Relaxed structures from a DFT study of the aqueous cleavage of the Si-Si bond of SiF2-Si on an edge of a ten-atom cage cut from silicon and capped with H, as on a (100) face (a cluster model of silicon) by HF; 3 further explicit waters

They can include metastable forms and fragments. Learned potentials proposed many of the starting structures.

The reactants' complex (3 F, 21 H, 3 O and 10 Si atoms, singlet), relaxed in B3LYP-D4 in a continuum of water:
37
pbc="F F F"
F -0.25 -0.607 2.599
Si -0.273 -1.06 1.029
F -1.663 -1.914 0.934
Si 1.553 -2.464 0.583
Si 1.363 -3.128 -1.663
Si 1.311 -1.238 -3.055
Si 3.27 0.017 -2.737
Si 3.416 0.721 -0.502
Si 3.484 -1.163 0.898
Si 1.557 2.06 0.015
Si -0.425 0.847 -0.328
Si -0.557 0.091 -2.548
F -4.608 1.528 0.205
O -4.126 -0.391 1.591
O -3.119 3.186 1.914
O -2.681 0.92 3.426
H 1.51 -3.628 1.512
H 0.125 -3.935 -1.837
H 2.534 -3.979 -2.01
H 1.22 -1.684 -4.475
H 3.257 1.203 -3.637
H 4.458 -0.814 -3.079
H 4.66 1.518 -0.303
H 4.679 -1.989 0.572
H 3.573 -0.748 2.324
H 1.546 3.262 -0.863
H 1.622 2.512 1.431
H -1.627 1.631 0.059
H -1.812 -0.688 -2.732
H -0.597 1.27 -3.455
H -4.407 0.686 0.754
H -3.572 0.005 2.324
H -3.545 -1.035 1.151
H -3.702 3.828 2.347
H -3.682 2.745 1.245
H -2.741 1.788 2.958
H -1.752 0.648 3.353

The products' complex (3 F, 21 H, 3 O and 10 Si atoms, singlet), relaxed in B3LYP-D4 in a continuum of water:
37
pbc="F F F"
F -1.129 -0.285 -3.078
Si -0.969 -0.898 -1.564
F 0.365 0.165 -1.273
Si -2.02 0.015 0.309
Si -0.697 -0.604 2.145
Si 1.39 0.471 2.195
Si 1.057 2.791 2.198
Si -0.048 3.413 0.227
Si -2.138 2.35 0.145
Si 1.313 2.988 -1.644
Si 3.09 1.497 -1.259
Si 2.852 -0.108 0.444
F -2.275 -1.992 -1.882
O -2.985 -3.937 -0.129
O 0.07 -2.238 -1.462
O -0.542 -4.432 -0.372
H -3.396 -0.52 0.527
H -0.495 -2.081 2.133
H -1.397 -0.271 3.42
H 2.057 0.083 3.475
H 0.248 3.19 3.385
H 2.37 3.492 2.289
H -0.305 4.885 0.273
H -2.962 2.882 1.27
H -2.834 2.729 -1.118
H 0.497 2.556 -2.808
H 1.926 4.296 -2.024
H 4.293 2.315 -0.924
H 2.486 -1.428 -0.14
H 4.198 -0.304 1.059
H -2.965 -3.16 -0.729
H -3.215 -3.585 0.747
H 0.993 -2.011 -1.26
H -0.246 -3.557 -0.856
H 3.405 0.784 -2.531
H -1.576 -4.313 -0.205
H -0.416 -5.178 -0.985

An intermediate (3 F, 21 H, 3 O and 10 Si atoms, singlet), relaxed in B3LYP-D4 in a continuum of water:
37
pbc="F F F"
F 0.655 -2.825 -0.329
Si 1.183 -1.195 -0.097
F 2.582 -1.796 0.591
Si 1.036 -0.679 -2.389
Si -0.783 -1.892 -3.241
Si -2.721 -1.388 -2.009
Si -3.155 0.907 -2.259
Si -1.361 2.154 -1.398
Si 0.57 1.608 -2.622
Si -1.148 1.661 0.889
Si -0.715 -0.626 1.177
Si -2.518 -1.839 0.29
F 1.9 0.456 0.225
O 3.88 -1.111 2.961
O 2.765 1.141 2.523
O 0.889 1.43 4.249
H 2.281 -1.029 -3.137
H -0.514 -3.356 -3.203
H -1.049 -1.53 -4.664
H -3.873 -2.162 -2.562
H -4.412 1.268 -1.542
H -3.353 1.232 -3.7
H -1.656 3.609 -1.563
H 0.315 1.952 -4.052
H 1.718 2.441 -2.169
H -2.425 2.044 1.561
H -0.071 2.495 1.49
H -0.551 -0.933 2.631
H -3.801 -1.446 0.942
H -2.34 -3.3 0.515
H 2.385 0.951 1.609
H 3.564 -1.542 2.142
H 4.849 -1.116 2.9
H 1.988 1.261 3.185
H 3.271 0.28 2.779
H 0.334 2.202 4.049
H 0.279 0.674 4.229
